Relaxed structures from a DFT study of the reaction Si-O + H2S → Si-SH + H-O of one molecule with one Si-O bond in organosilicate glass (SiCOH) with two methyl groups to three Si (modelled as Si27C18O45H54)

They can include metastable forms, forms that only their symmetry keeps from distorting, and reference structures, such as a clean host or a free molecule. Many lattices were held, and may come from another functional. Learned potentials proposed many of the starting structures, and made any amorphous part.

A cell of the film with the gas or its products, at a minimum along the reaction's path (18 C, 56 H, 45 O, 1 S and 27 Si atoms), relaxed in r2SCAN+rVV10:
147
Lattice="12.1381 -0.1756 0.0355 -0.1779 12.2876 0.3125 0.0369 0.3095 12.2571" pbc="T T T"
O 1.768 0.051 0.542
H 3.317 9.744 0.511
C 3.9 10.673 0.529
H 10.222 5.15 0.761
H 9.135 1.253 0.934
C 9.875 2.059 0.854
H 9.339 3.01 0.879
Si 10.707 9.231 0.89
H 4.891 10.452 0.945
H 8.289 8.822 0.965
O 4.092 1.064 1.234
H 8.643 10.534 1.23
O 11.696 10.493 1.246
O 5.431 7.06 1.308
Si 5.546 1.744 1.395
H 11.564 4.177 1.371
O 7.195 4.458 1.365
C 8.984 9.52 1.446
C 10.984 5.087 1.544
Si -0.048 6.719 1.457
Si 3.037 11.972 1.508
O 6.647 0.591 1.739
H 10.508 2.004 1.747
O 11.256 7.918 1.668
H 10.464 4.989 2.502
H 8.906 9.363 2.525
O 5.534 2.846 2.594
O 1.057 6.586 2.64
Si 6.571 4.099 2.836
Si 5.186 6.819 2.887
O 2.749 11.492 3.034
O 3.613 6.916 3.196
O 1.922 8.974 3.308
O 6.487 10.521 3.251
O 5.714 5.37 3.366
Si 6.906 12.084 3.393
H 8.579 2.901 3.558
Si 2.116 7.376 3.558
H 11.497 11.524 3.589
O 8.503 12.212 3.612
O 6.035 7.943 3.684
C 7.934 3.679 3.982
Si 2.71 10.207 4.007
H 0.813 0.912 4.112
H 10.743 10.013 4.062
H 8.547 4.564 4.181
Si 5.787 9.436 4.237
O 6.314 0.436 4.346
H 2.355 1.742 4.326
O 4.209 9.691 4.286
H 0.848 2.668 4.376
C 10.98 11.024 4.411
H 11.006 5.988 4.594
C 1.311 1.715 4.659
H 7.557 3.307 4.935
Si 9.443 11.878 4.92
O 1.861 7.03 5.111
H 11.047 7.677 5.12
H 11.672 10.925 5.254
O 9.881 1.001 5.377
O 2.035 10.577 5.426
H 4.972 2.75 5.539
C 11.163 6.641 5.458
O 6.365 9.568 5.732
Si 5.664 0.478 5.836
O 8.613 10.893 5.91
H 10.479 3.949 6.016
O 4.01 12.123 6.062
H 10.376 6.433 6.189
Si 0.699 6.576 6.151
C 5.479 2.228 6.359
Si 1.232 1.501 6.488
O 0.946 5.012 6.546
H 6.422 2.737 6.561
Si 7.283 10.477 6.732
Si 2.752 11.311 6.708
Si 10.285 1.642 6.818
C 9.965 3.454 6.844
H 8.901 3.703 6.781
H 4.077 5.003 6.857
O 11.854 1.373 7.101
O 6.428 11.83 7.121
H 4.84 2.317 7.242
O 2.092 2.706 7.171
O 1.701 12.385 7.31
O 0.893 7.484 7.482
H 3.932 9.338 7.52
Si 1.883 4.242 7.643
H 10.365 3.874 7.774
C 3.527 5.066 7.802
H 7.949 8.43 7.787
O 9.392 0.912 7.978
C 3.345 10.138 7.986
H 3.402 6.122 8.059
C 7.715 9.43 8.17
H 2.521 9.692 8.544
H 6.512 1.442 8.636
H 7.219 3.064 8.636
H 4.14 4.601 8.583
H 8.591 9.795 8.709
H 3.992 10.665 8.698
H 10.239 7.017 8.901
H 6.881 9.324 8.867
O 1.047 4.24 9.047
Si 0.511 7.582 9.052
C 7.144 2.133 9.201
H 11.094 5.493 9.241
O 10.825 10.854 9.312
Si 8.753 1.283 9.425
O 0.423 9.152 9.426
C 11.055 6.561 9.474
H 10.001 11.23 9.664
H 3.371 2.607 9.844
H 5.431 7.681 9.818
H 7.414 4.905 9.903
O 1.786 7.001 9.889
H 7.185 11.405 10.03
H 2.103 1.395 10.054
H 6.659 2.32 10.16
O 9.862 2.087 10.297
Si 11.755 10.036 10.348
C 2.532 2.306 10.484
H 10.814 6.675 10.535
Si 1.334 3.696 10.56
H 8.663 4.025 10.803
C 5.754 7.979 10.822
C 7.861 4.759 10.89
H 6.846 7.917 10.864
S 8.16 11.793 10.871
H 5.466 9.025 10.973
O 0.718 11.143 11.091
H 8.313 5.715 11.186
O 12.03 3.194 11.281
Si 1.974 6.513 11.417
H 2.936 2.087 11.472
O 1.981 4.899 11.451
O 10.848 9.331 11.519
Si 10.88 2.094 11.577
O 11.589 0.644 11.689
H 4.066 11.312 11.749
O 5.3 5.341 11.876
O 3.346 7.087 12.029
Si 4.954 6.921 12.091
Si 6.59 4.389 12.164
O 6.044 2.838 12.293
O 0.751 7.114 12.281
Si 0.33 11.987 12.428

A cell of the film after the reaction (18 C, 56 H, 45 O, 1 S and 27 Si atoms), relaxed in r2SCAN+rVV10:
147
Lattice="12.1381 -0.1756 0.0355 -0.1779 12.2876 0.3125 0.0369 0.3095 12.2571" pbc="T T T"
O 6.061 2.521 0.09
H 10.479 5.016 0.425
C 3.986 10.657 0.624
H 3.424 9.715 0.667
H 9.057 1.185 0.85
C 9.806 1.981 0.774
H 9.286 2.941 0.803
H 8.18 9.043 0.807
Si 10.615 9.331 0.756
O 1.651 12.275 0.925
H 4.995 10.475 1.01
H 8.618 10.725 1.135
O 4.115 1.095 1.246
O 11.686 10.496 1.194
O 5.348 7.079 1.261
C 8.908 9.687 1.312
Si 5.593 1.715 1.43
H 11.703 4.231 1.423
O 7.191 4.485 1.405
C 11.049 5.105 1.354
Si 12.027 6.654 1.385
O 11.047 7.939 1.466
Si 3.112 11.972 1.572
O 6.631 0.496 1.734
H 10.439 1.92 1.667
H 10.336 5.074 2.184
H 8.824 9.485 2.384
O 0.877 6.787 2.637
O 5.641 2.777 2.663
Si 5.048 6.809 2.824
Si 6.529 4.142 2.864
O 3.472 6.96 3.099
O 2.863 11.552 3.124
O 5.498 5.327 3.271
O 6.496 10.413 3.252
O 1.921 9.087 3.361
Si 6.88 11.987 3.389
Si 2.014 7.474 3.54
H 11.491 11.459 3.539
O 8.47 12.164 3.619
O 5.923 7.87 3.675
H 8.591 4.792 3.952
H 10.687 9.962 3.97
H 8.386 3.03 4.056
C 7.862 3.991 4.112
Si 2.755 10.268 4.092
H 0.685 0.804 4.234
O 6.235 0.292 4.329
Si 5.79 9.36 4.271
C 10.96 10.953 4.348
H 2.201 1.686 4.444
O 4.23 9.706 4.423
H 0.664 2.557 4.524
H 10.968 5.883 4.523
C 1.162 1.615 4.785
Si 9.443 11.822 4.894
H 10.921 7.58 5.024
H 7.462 4.111 5.121
O 1.775 7.072 5.081
H 11.653 10.802 5.184
O 9.903 0.947 5.352
C 11.08 6.555 5.379
H 5.318 2.749 5.484
O 2.059 10.65 5.499
O 6.458 9.423 5.733
Si 5.704 0.422 5.861
O 8.645 10.837 5.903
H 10.634 3.825 6.097
H 10.292 6.321 6.102
Si 0.612 6.572 6.101
O 3.981 12.243 6.219
C 5.753 2.196 6.325
H 6.768 2.56 6.495
O 0.917 5.017 6.495
Si 1.129 1.395 6.612
Si 7.332 10.38 6.737
Si 10.214 1.524 6.843
H 9.006 3.671 6.772
H 4.008 4.905 6.814
Si 2.775 11.328 6.811
C 10.046 3.353 6.888
O 6.424 11.699 7.096
H 5.149 2.406 7.21
O 11.744 1.094 7.252
O 1.899 2.668 7.259
O 0.737 7.498 7.426
H 4.068 9.39 7.509
O 1.672 12.327 7.469
Si 1.794 4.242 7.634
H 10.418 3.727 7.849
C 3.474 4.988 7.766
H 8.082 8.371 7.823
O 9.219 0.808 7.909
H 3.389 6.05 8.019
C 3.416 10.108 8.019
C 7.859 9.385 8.176
H 4.082 4.507 8.54
H 2.615 9.559 8.519
H 8.765 9.811 8.616
H 6.394 1.408 8.768
H 7.187 2.992 8.766
H 4.011 10.62 8.784
H 11.301 11.865 8.782
H 10.126 7.076 8.908
O 0.952 4.344 9.027
Si 0.398 7.669 8.997
H 7.096 9.323 8.951
C 7.097 2.049 9.308
O 0.31 9.263 9.293
Si 8.666 1.097 9.42
H 10.995 5.591 9.361
O 10.904 11.222 9.394
C 10.953 6.674 9.505
O 1.694 7.117 9.819
H 5.599 7.635 9.774
H 7.466 4.904 9.948
H 3.315 2.745 10.036
H 2.04 1.521 10.078
O 9.868 1.881 10.203
H 6.679 2.236 10.298
Si 11.791 10.201 10.276
Si 1.185 3.799 10.549
C 2.408 2.43 10.565
H 10.722 6.878 10.555
H 8.988 10.993 10.706
H 8.662 3.928 10.813
C 5.879 7.926 10.792
S 7.833 11.671 10.801
C 7.913 4.713 10.927
H 6.964 7.818 10.888
H 5.637 8.986 10.923
O 0.817 11.148 11.095
O 11.861 3.256 11.193
H 8.431 5.631 11.234
Si 1.931 6.633 11.342
O 1.775 5.03 11.442
O 10.763 9.535 11.367
Si 10.835 2.034 11.506
H 2.698 2.191 11.589
O 11.734 0.703 11.694
O 3.385 7.087 11.838
H 4.106 11.252 11.827
O 5.327 5.317 11.872
Si 4.979 6.907 12.02
Si 6.623 4.383 12.195
O 0.822 7.351 12.268
Si 0.401 11.989 12.435

A cell of the film after the gas was taken out (18 C, 54 H, 45 O and 27 Si atoms), relaxed in r2SCAN+rVV10:
144
Lattice="12.1381 -0.1756 0.0355 -0.1779 12.2876 0.3125 0.0369 0.3095 12.2571" pbc="T T T"
H 10.849 5.098 0.273
H 3.989 9.59 0.506
C 4.452 10.584 0.476
H 9.283 3.12 0.577
O 1.942 11.807 0.605
C 9.842 2.202 0.769
H 9.123 1.393 0.939
H 5.451 10.514 0.913
O 4.147 1.018 1.018
Si 10.684 9.285 0.965
O 7.124 4.526 1.054
Si 5.545 1.779 1.239
C 11.366 5.148 1.236
O 4.642 6.775 1.193
O 11.745 10.502 1.227
H 12.029 4.281 1.297
H 8.313 8.849 1.334
H 8.634 10.59 1.307
Si 0.166 6.882 1.41
Si 3.37 11.787 1.351
O 11.263 7.937 1.647
C 9.019 9.624 1.65
O 6.672 0.718 1.745
H 10.4 2.345 1.701
H 10.61 5.062 2.024
O 5.448 2.974 2.341
Si 6.557 4.171 2.561
O 1.09 6.724 2.736
H 9.019 9.64 2.743
Si 4.966 6.777 2.768
O 3.164 11.435 2.923
O 5.859 8.085 3.125
O 5.798 5.461 3.182
O 6.438 10.648 3.178
O 8.666 -0.017 3.286
H 8.492 2.829 3.271
O 2.189 9.039 3.319
Si 6.886 12.193 3.4
H 11.491 11.829 3.471
O 3.59 6.802 3.61
C 7.915 3.665 3.679
Si 2.12 7.467 3.721
H 0.626 1.379 3.923
H 8.6 4.501 3.855
Si 2.955 10.28 4.023
H 10.955 10.259 4.048
H 2.266 2.002 4.136
Si 5.886 9.401 4.054
H 0.887 3.103 4.257
H 10.905 5.944 4.321
C 11.078 11.308 4.338
O 6.321 0.517 4.387
C 1.231 2.088 4.489
H 7.517 3.348 4.648
O 4.392 9.748 4.567
H 10.803 7.671 4.682
Si 9.471 11.998 4.884
C 10.914 6.679 5.132
H 11.816 11.329 5.145
O 1.611 7.336 5.241
O 9.781 1.134 5.346
O 6.832 9.182 5.342
O 2.141 10.832 5.296
H 10.041 6.498 5.767
O 4.214 0.097 5.901
Si 5.809 0.335 5.932
O 8.762 10.909 5.862
H 10.154 4.122 5.986
Si 0.335 6.758 6.072
Si 1.164 1.819 6.311
H 5.732 2.723 6.451
O 0.681 5.214 6.463
Si 7.466 10.167 6.493
H 3.808 5.494 6.718
Si 2.693 11.577 6.65
O 1.76 0.381 6.773
Si 10.198 1.814 6.767
C 9.712 3.585 6.829
H 8.63 3.742 6.811
C 6.163 1.835 6.928
O 6.356 11.301 6.881
O 11.8 1.698 6.958
O 2.041 2.999 7.018
H 7.234 1.986 7.076
O 0.209 7.666 7.408
Si 1.713 4.508 7.517
H 8.695 8.409 7.592
H 10.112 4.028 7.748
C 3.282 5.46 7.678
H 3.726 9.611 7.663
O 9.448 0.978 7.943
H 5.699 1.734 7.915
C 7.936 9.126 7.922
H 3.089 6.49 7.996
C 3.007 10.368 7.993
H 7.07 8.565 8.282
H 2.08 9.862 8.277
H 3.949 5 8.417
H 8.356 9.703 8.749
O 0.894 4.426 8.922
H 3.406 10.858 8.887
H 9.74 6.87 8.982
Si -0.08 7.864 8.983
O 11.78 9.282 9.231
Si 9.463 0.359 9.438
H 7.204 4.196 9.546
H 10.854 5.615 9.558
C 10.625 6.685 9.599
H 6.992 11.773 9.578
O 10.112 11.241 9.715
O 1.28 7.47 9.784
H 2.129 1.744 10.007
H 3.38 2.994 10.124
H 6.406 7.669 10.139
H 7.212 1.005 10.18
C 7.56 12.347 10.319
O 10.215 1.397 10.429
H 8.162 5.414 10.399
Si 11.243 10.292 10.36
Si 1.161 3.956 10.455
C 7.724 4.415 10.486
C 2.437 2.64 10.557
H 8.539 3.693 10.59
H 10.366 6.949 10.63
O 0.31 11.38 10.938
O 11.862 3.327 11.104
Si 1.89 6.869 11.148
O 3.472 7.189 11.137
C 6.23 7.898 11.194
O 1.647 5.277 11.277
H 5.998 8.964 11.279
H 7.551 11.789 11.263
H 2.638 2.358 11.593
O 5.227 5.265 11.575
O 10.612 9.425 11.592
Si 11.027 2.055 11.668
H 7.166 7.712 11.734
H 4.585 11.182 11.68
Si 6.53 4.326 11.877
Si 4.879 6.839 11.855
O 6.05 2.771 12.095
O 12.1 0.983 12.251
O 1.169 7.579 12.412
Si 0.444 11.984 12.447

A cell of the film with the gas or its products, at a minimum along the reaction's path (18 C, 56 H, 45 O, 1 S and 27 Si atoms), relaxed in r2SCAN+rVV10:
147
Lattice="12.0142 -0.9735 0.2358 -0.9962 12.2226 0.3549 0.2379 0.334 12.0871" pbc="T T T"
H 1.113 8.873 0.334
O 0.527 6.146 0.396
H 6.2 2.968 0.547
Si 2.003 5.52 0.607
H 3.566 1.677 0.66
H 7.897 2.659 0.949
O 4.121 8.744 0.974
Si 11.193 5.424 1.498
H 10.034 9.646 1.453
H 9.277 11.232 1.659
O 7.898 5.949 1.809
H -0.472 8.693 2.125
O 10.754 4.031 2.219
O 2.301 5.361 2.183
C 9.784 10.421 2.185
H 11.427 0.99 2.391
O 5.746 7.298 2.456
Si 4.62 8.457 2.472
H 9.698 1.286 2.565
H 10.717 10.83 2.584
C 11.403 6.72 2.783
Si 7.251 6.941 2.899
O 8.12 8.29 3.044
H 1.531 9.708 2.976
C 10.662 1.363 3.079
O 5.21 9.827 3.093
H 0.239 7.474 3.203
H 3.385 2.756 3.412
H 7.302 3.628 3.371
H 10.514 6.742 3.421
O 3.401 7.954 3.405
Si 11.008 3.108 3.542
Si 8.747 9.709 3.528
H 0.613 11.144 3.458
H 7.608 1.904 3.659
Si 2.052 4.82 3.694
C 1.426 10.475 3.748
O 0.534 4.261 3.804
H 2.353 11.059 3.759
H 5.774 0.256 3.949
H 10.634 0.707 3.954
H 4.331 4.128 4.009
O 7.519 10.695 3.971
H 1.129 1.994 4.123
C 7.348 2.853 4.141
C 3.369 3.606 4.099
O 7.232 6.132 4.29
Si 5.988 10.357 4.427
H 0.652 0.335 4.518
H 6.349 2.741 4.575
O 10.035 3.598 4.747
O 2.181 6.076 4.731
O 9.658 9.443 4.848
H 2.296 0.883 4.874
C 1.248 1.193 4.851
Si 3.056 7.415 4.895
H 3.283 3.234 5.123
C 5.095 11.808 5.108
Si 8.589 3.284 5.432
Si 1.12 9.701 5.394
H 6.692 0.161 5.462
O -0.33 8.967 5.465
O 6.06 9.141 5.52
H 4.195 11.465 5.636
O 9.297 6.955 5.718
O 4.406 7.117 5.745
O 2.232 8.55 5.686
Si 7.899 6.153 5.766
Si 10.122 8.328 5.92
O 8.146 4.639 6.241
Si 0.626 1.666 6.512
O 8.691 2.086 6.513
Si 5.607 7.925 6.483
H 7.973 11.14 6.457
O 11.053 0.993 6.638
O 1.219 10.804 6.571
O 6.849 6.91 6.738
H 4.69 4.908 6.891
O 1.367 2.99 7.114
H 5.814 3.567 7.146
Si 9.568 0.959 7.291
H 1.177 6.119 7.346
O 9.889 8.92 7.399
O 0.85 0.42 7.544
C 7.838 11.511 7.478
H 4.112 3.386 7.589
C 4.95 4.09 7.568
H 6.772 11.491 7.72
H 2.831 5.704 7.797
O 5.158 8.454 7.942
H 3.887 0.223 8.021
C 1.791 5.653 8.124
H 8.359 10.81 8.137
Si 0.79 11.319 8.059
H 11.082 6.264 8.317
Si 1.208 3.937 8.437
O -0.075 10.165 8.81
O 9.639 1.345 8.877
Si 10.448 8.552 8.895
H 1.688 6.25 9.038
C 2.321 11.723 8.97
O 11.654 3.04 9.091
H 9.485 6.304 9.065
C 10.494 6.729 9.117
H 2.948 10.839 9.123
S 6.151 1.028 9.199
H 7.482 1.196 9.291
Si 5.398 4.66 9.267
O 5.377 6.279 9.421
Si 5.534 7.875 9.423
O 2.03 3.202 9.64
O 6.877 4.075 9.603
H 5.247 11.912 9.606
O 7.047 8.307 9.781
Si 10.402 2.386 9.882
O 9.47 9.315 9.944
H 2.105 12.183 9.937
H 10.935 6.427 10.072
O 9.372 3.576 10.261
O 4.398 4.086 10.411
O 4.524 8.578 10.473
H 1.457 9.107 10.658
H 7.43 11.403 10.65
Si 7.929 4.032 10.834
Si 8.099 9.054 10.771
Si 3.017 3.409 10.912
H 11.571 0.638 11.16
H 4.001 1.173 11.209
O 8.04 5.57 11.349
C 10.945 1.503 11.403
C 7.433 10.632 11.427
H 2.211 10.46 11.52
C 2.005 9.386 11.562
C 3.327 1.817 11.78
Si 3.568 8.449 11.777
H 6.413 10.509 11.806
H 7.266 1.908 11.923
H 10.075 1.151 11.968
H 2.392 1.279 11.966
H 11.518 2.178 12.049
O 2.304 4.423 11.969
O 3.32 6.864 12.046
O 8.463 8.065 12.016
C 7.394 2.952 12.229
H 8.057 10.994 12.249
Si 8.746 6.529 12.414
O 10.325 6.208 12.487

A cell of the film with the gas or its products, at a minimum along the reaction's path (18 C, 56 H, 45 O, 1 S and 27 Si atoms), relaxed in r2SCAN+rVV10:
147
Lattice="12.0142 -0.9735 0.2358 -0.9962 12.2226 0.3549 0.2379 0.334 12.0871" pbc="T T T"
Si 1.987 6.294 0.395
H 3.69 2.145 0.483
H 5.728 3.002 0.507
H 1.927 2.314 0.612
H 0.648 10.184 0.613
H 7.298 2.312 0.92
H 10.108 9.539 1.053
Si 11.058 5.218 1.199
O 4.194 8.961 1.211
C 1.586 10.131 1.171
H 9.258 11.057 1.334
H 1.9 11.152 1.408
O 7.697 5.94 1.553
C 9.896 10.307 1.804
H 11.219 7.583 1.855
O 10.797 3.826 2.006
O 2.254 6.337 1.992
H 0.145 1.938 2.127
H 1.384 9.605 2.112
H 10.835 10.794 2.083
H 3.436 3.327 2.39
C 11.159 6.624 2.378
H 10.409 0.963 2.587
O 5.74 7.37 2.589
H 4.559 4.657 2.722
Si 7.287 6.933 2.746
Si 4.804 8.687 2.662
H 0.005 7.519 2.814
O 8.218 8.249 2.796
C 11.357 1.264 3.046
H 7.839 3.633 2.978
H 10.265 6.638 3.005
C 3.676 4.127 3.096
O 5.658 9.989 3.082
H 8.022 1.888 3.251
Si 11.36 3.081 3.348
Si 2.291 5.325 3.28
Si 9.06 9.567 3.261
O 0.843 4.612 3.428
C 7.76 2.84 3.727
O 3.627 8.461 3.747
H 6.124 0.21 4.025
H 11.464 0.704 3.98
H 6.714 2.779 4.043
O 8.024 10.621 3.967
H 3.938 3.669 4.054
O 7.462 6.055 4.08
H 2.227 10.655 4.083
O 10.163 9.131 4.372
Si 6.474 10.407 4.434
H 1.686 1.746 4.461
O 10.397 3.45 4.605
O 2.53 6.239 4.605
C 6.679 -0.325 4.802
H 0.936 11.616 4.832
C 1.816 10.999 5.036
Si 8.882 3.182 5.149
Si 3.352 7.547 5.065
H 7.382 0.368 5.264
H 1.941 3.259 5.339
O 9.688 6.711 5.348
C 1.932 2.17 5.437
Si 8.224 6.043 5.504
O 0.011 8.848 5.502
O 6.432 9.135 5.454
H 2.567 11.632 5.518
Si 10.437 8.124 5.604
H 2.946 1.851 5.702
O 4.77 7.101 5.714
H 4.968 11.582 5.926
O 8.401 4.514 5.97
O 2.513 8.433 6.119
Si 1.349 9.572 6.105
O 8.834 1.953 6.199
Si 6.032 7.884 6.391
H 5.984 3.832 6.532
O 7.303 6.885 6.526
H 8.394 10.967 6.462
O 11.248 1.119 6.622
H 0.881 5.45 6.622
H 4.247 4.142 6.686
Si 0.763 1.719 6.781
O 9.851 8.765 6.96
Si 9.709 0.962 7.146
H 4.926 2.591 7.227
C 5.107 3.67 7.167
H 2.529 5.266 7.244
C 8.148 11.449 7.41
O -0.186 12.349 7.444
C 1.485 5.408 7.535
O 1.078 10.056 7.636
H 7.075 11.344 7.602
O 5.599 8.384 7.856
H 1.43 6.383 8.03
O 1.176 2.573 8.109
H 11.293 6.379 8.181
H 8.668 10.893 8.194
H 9.616 5.903 8.469
Si 9.866 8.347 8.54
Si 0.197 11.149 8.475
O 9.571 1.403 8.702
Si 0.905 4.094 8.673
Si 5.447 4.35 8.84
O 5.724 5.947 8.788
C 10.4 6.604 8.775
Si 5.257 7.447 9.149
O 8.37 8.602 9.11
O 11.325 3.297 9.167
H 2.949 0.198 9.292
O 10.872 9.421 9.259
O 6.77 3.62 9.433
O 3.674 7.408 9.418
H 10.642 6.387 9.821
Si 10.237 2.315 9.869
O 4.238 4.048 9.879
C 1.028 11.907 9.92
H 1.341 0.432 9.98
O 1.618 4.171 10.124
H 3.255 7.839 10.178
O 6.116 8.072 10.389
H 7.084 11.107 10.438
Si 7.622 8.699 10.544
O 9.105 3.225 10.556
H 5.006 9.928 10.702
S 3.875 10.655 10.68
H 1.243 11.176 10.698
H 11.636 0.492 10.826
Si 7.605 3.733 10.816
Si 3.015 4.109 10.925
C 7.582 10.436 11.144
C 10.965 1.27 11.2
O 7.696 5.314 11.211
H 8.617 10.78 11.244
H 2.875 1.718 11.373
O 8.48 7.803 11.601
H 10.148 0.783 11.743
O 3.128 5.469 11.827
H 6.478 1.801 11.859
H 11.516 1.895 11.911
O 2.617 8.085 11.859
C 3.006 2.609 11.998
Si 8.559 6.287 12.148
H 7.09 10.532 12.119
C 6.822 2.787 12.189
O 10.095 5.792 12.222
O 0.657 6.371 12.188
Si 3.152 9.562 12.35

A cell of the film after the reaction (18 C, 56 H, 45 O, 1 S and 27 Si atoms), relaxed in r2SCAN+rVV10:
147
Lattice="12.0142 -0.9735 0.2358 -0.9962 12.2226 0.3549 0.2379 0.334 12.0871" pbc="T T T"
H 3.529 2.192 0.405
H 5.538 3.286 0.406
Si 1.992 6.293 0.396
H 1.791 2.513 0.581
H 0.837 10.509 0.8
H 7.032 2.559 1.004
H 10.27 9.459 1.087
Si 11.085 5.208 1.243
O 4.236 8.837 1.172
H 9.214 10.865 1.195
C 1.769 10.268 1.317
O 7.708 5.914 1.513
H -0.548 8.552 1.534
H 2.259 11.21 1.584
C 9.919 10.25 1.757
O 2.345 6.264 1.982
H 10.766 10.881 2.038
H 0.174 1.975 2.107
O 10.729 3.881 2.12
H 1.51 9.738 2.241
C 11.277 6.668 2.345
H 3.416 3.23 2.445
H 10.438 0.97 2.57
O 5.773 7.309 2.627
Si 4.836 8.626 2.64
Si 7.325 6.881 2.736
H 4.579 4.527 2.769
H 0.08 7.514 2.828
O 8.253 8.201 2.788
H 10.362 6.814 2.921
C 11.383 1.273 3.034
H 7.932 3.591 3.043
O 5.687 9.945 3.018
C 3.674 4.032 3.142
Si 9.091 9.533 3.226
H 8.101 1.847 3.317
Si 2.33 5.281 3.284
Si 11.369 3.081 3.395
O 0.855 4.62 3.436
O 3.661 8.445 3.737
C 7.833 2.797 3.79
H 6.188 0.211 3.92
O 8.05 10.599 3.907
H 11.501 0.692 3.954
H 6.781 2.741 4.086
H 3.911 3.58 4.108
O 7.533 5.988 4.057
H 2.437 10.71 4.222
O 10.194 9.124 4.348
Si 6.499 10.382 4.367
H 1.696 1.675 4.554
O 2.582 6.212 4.597
C 6.691 -0.348 4.715
O 10.46 3.375 4.714
H 0.986 11.563 4.782
Si 3.387 7.529 5.055
C 1.877 11.017 5.109
H 7.377 0.325 5.23
Si 8.929 3.146 5.232
O 9.737 6.7 5.324
H 1.797 3.249 5.352
O 6.464 9.12 5.4
C 1.886 2.171 5.509
Si 8.277 6.021 5.492
O 0.044 8.865 5.501
Si 10.469 8.122 5.585
O 4.804 7.097 5.716
H 2.499 11.709 5.683
H 2.919 1.96 5.802
H 4.933 11.556 5.79
O 8.455 4.509 6.005
O 2.541 8.41 6.11
Si 1.387 9.559 6.126
O 8.838 1.951 6.319
Si 6.077 7.885 6.362
H 5.982 3.956 6.487
H 0.629 5.35 6.502
O 7.341 6.878 6.492
H 8.286 10.95 6.45
H 4.235 4.194 6.647
O 11.211 0.979 6.672
Si 0.738 1.673 6.854
O 9.862 8.757 6.936
H 2.306 5.149 7.03
H 4.974 2.65 7.136
C 5.112 3.737 7.114
Si 9.676 0.882 7.216
C 1.288 5.344 7.378
C 8.041 11.4 7.414
O -0.109 12.311 7.527
H 6.963 11.326 7.586
O 1.124 9.999 7.675
H 1.295 6.348 7.813
O 5.672 8.415 7.828
H 11.237 6.296 8.093
O 1.08 2.563 8.181
H 8.528 10.791 8.178
H 9.558 5.864 8.431
Si 9.871 8.3 8.506
Si 0.226 11.074 8.525
Si 0.78 4.117 8.641
C 10.37 6.545 8.713
O 9.588 1.261 8.794
Si 5.405 4.374 8.811
O 5.64 5.978 8.808
Si 5.27 7.506 9.126
O 8.384 8.569 9.086
O 11.205 3.287 9.196
O 10.886 9.341 9.251
O 6.734 3.665 9.415
O 3.681 7.549 9.396
H 2.895 0.11 9.502
H 3.268 8.4 9.607
O 4.174 4.02 9.806
H 10.638 6.321 9.751
Si 10.188 2.251 9.936
O 1.568 4.345 10.032
C 0.994 11.751 10.041
O 6.146 8.09 10.373
H 7.091 11.101 10.405
Si 7.658 8.7 10.528
H 0.252 12.415 10.499
O 8.983 3.062 10.624
S 3.877 10.593 10.689
Si 7.548 3.759 10.813
Si 2.953 4.196 10.845
H 5.029 9.903 10.771
H 1.21 10.956 10.755
H 11.787 0.624 10.922
O 7.795 5.34 11.13
C 7.626 10.446 11.1
H 8.658 10.808 11.153
C 11.029 1.323 11.285
H 2.614 1.83 11.345
O 8.52 7.819 11.597
O 3.169 5.559 11.723
H 10.287 0.765 11.863
H 6.25 1.997 11.948
C 2.841 2.719 11.944
H 11.514 2.034 11.964
O 2.429 8.153 11.97
Si 8.611 6.295 12.125
H 7.17 10.548 12.092
C 6.627 2.991 12.21
O 10.147 5.808 12.241
O 0.678 6.223 12.264
Si 3.148 9.547 12.407
